Relaxed crystal structures

Bi2SeS2 (Pnma), relaxed in HSE06:
{"group": "Pnma", "cell": {"a": 11.959, "b": 4.026, "c": 11.272}, "sites": [["Bi", "4c", 0.5214, 0.25, 0.1708], ["Bi", "4c", 0.6504, 0.75, 0.4711], ["S", "4c", 0.6172, 0.75, 0.0558], ["Se", "4c", 0.7159, 0.25, 0.3076], ["S", "4c", 0.4575, 0.75, 0.3719]]}

CsBi5S8 (C2/m), relaxed in HSE06:
{"group": "C2/m", "cell": {"a": 20.84, "b": 4.051, "c": 10.129, "beta": 104.63}, "sites": [["Cs", "2a", 0, 0, 0], ["Bi", "2d", 0, 0.5, 0.5], ["Bi", "4i", 0.156, 0, 0.4578], ["Bi", "4i", 0.2052, 0, 0.8393], ["S", "4i", 0.0783, 0, 0.6484], ["S", "4i", 0.2691, 0, 0.3502], ["S", "4i", 0.3316, 0, 0.0133], ["S", "4i", 0.4188, 0, 0.6865]]}
